Relaxed surfaces of Cs2AlO3 (P-1)

Miller indices refer to the conventional cell with roughly a = 10.6 Å, b = 5.8 Å, c = 8.3 Å, alpha = 90.0°, beta = 97.0°, gamma = 90.0°. A slab's termination, or an adsorbate's site, needn't be the most stable one. Unless it was free, the lattice is the bulk crystal's, which may come from another functional.

A (100) slab (4 Al, 8 Cs and 12 O atoms), relaxed in r2SCAN with the first 8 atoms held:
24
Lattice="5.7672 0 0 -0.1368 8.1241 0 0 0 25.3072" pbc="T T F"
Cs 0.205 2.077 12.967
Cs 2.939 7.088 12.982
O 3.044 2.007 13.869
O 0.109 7.116 13.863
O 4.463 4.569 14.076
O 1.576 4.571 14.15
Al 3.031 3.681 14.517
Al 0.122 5.453 14.54
Cs 0.215 0.721 8.327
Cs 2.799 4.997 8.261
O 5.149 3.509 8.995
O 3.517 7.573 9.256
O 0.375 2.976 9.978
O 2.262 7.164 9.954
Cs 3.141 1.959 10.552
Cs -0.051 5.694 10.836
Al 3.079 1.4 15.567
Al 0.076 7.74 15.559
O 4.532 0.51 15.942
O 1.646 0.506 15.992
O 3.071 3.076 16.209
O 0.083 6.069 16.221
Cs 0.181 2.991 17.131
Cs 2.975 6.142 17.127

A (20-1) slab (12 Al, 24 Cs and 36 O atoms), relaxed in r2SCAN with the first 29 atoms held:
72
Lattice="5.7672 0 0 0.0367 18.4326 0 0 0 31.1098" pbc="T T F"
Cs 5.496 15.143 13.022
Cs 2.691 4.603 13.077
O 5.147 18.008 13.146
O 2.707 9.828 13.189
Al 2.694 8.101 13.678
O 5.521 5.156 13.764
Cs 5.636 10.315 13.952
Cs 2.489 17.38 14.285
O 1.239 7.611 14.507
O 4.126 7.656 14.565
O 2.036 14.592 14.619
Al 5.553 6.672 14.726
Al 5.508 4.234 15.305
O 3.294 14.747 15.412
O 1.168 3.25 15.466
O 4.054 3.296 15.524
Cs 2.841 11.959 15.746
Cs 5.425 0.591 16.079
O 5.539 5.75 16.267
Al 2.599 2.806 16.353
O 2.587 1.079 16.842
O 0.183 11.331 16.885
Cs 2.602 6.303 16.954
Cs 5.601 14.196 17.009
Cs 5.36 8.653 17.909
O 5.011 11.518 18.033
Cs 2.591 16.546 17.964
O 2.57 3.338 18.077
Al 2.558 1.611 18.565
Cs 2.743 11.16 8.193
O 5.626 11.59 8.813
O 2.796 16.57 8.898
Cs 2.681 5.058 9.049
Cs 5.715 17.004 9.011
Al 2.778 14.944 9.245
O 1.343 14.057 9.494
O 4.212 14.081 9.537
Al 5.651 13.116 9.715
Al 5.621 10.697 10.364
O 2.083 3.095 10.62
O 3.571 3.18 10.58
O 1.297 9.753 10.594
O 4.172 9.766 10.617
Cs 2.926 0.337 10.828
Cs 5.597 7.004 11.295
O 5.641 12.253 11.291
Al 2.729 9.284 11.461
O 2.725 7.567 11.949
O 0.292 17.8 11.979
Cs 2.706 12.698 12.084
Cs 5.685 2.296 12.295
Cs 5.467 3.966 18.68
O 5.433 17.028 18.794
Cs 2.402 10.754 19.22
O 1.125 1.09 19.426
O 1.953 7.99 19.392
O 3.972 1.114 19.465
Al 5.426 0.183 19.653
O 3.201 8.188 20.183
Al 5.431 16.227 20.4
O 1.111 15.289 20.626
O 3.97 15.306 20.671
Al 2.537 14.419 20.936
Cs 2.642 5.556 21.13
O 5.538 5.005 21.155
Cs 5.366 12.342 21.174
O 2.517 12.805 21.32
O 5.46 17.787 21.252
Cs 5.604 7.898 21.612
Cs 2.575 18.065 21.814
Cs 5.466 2.651 22.357
O 5.596 5.302 22.607
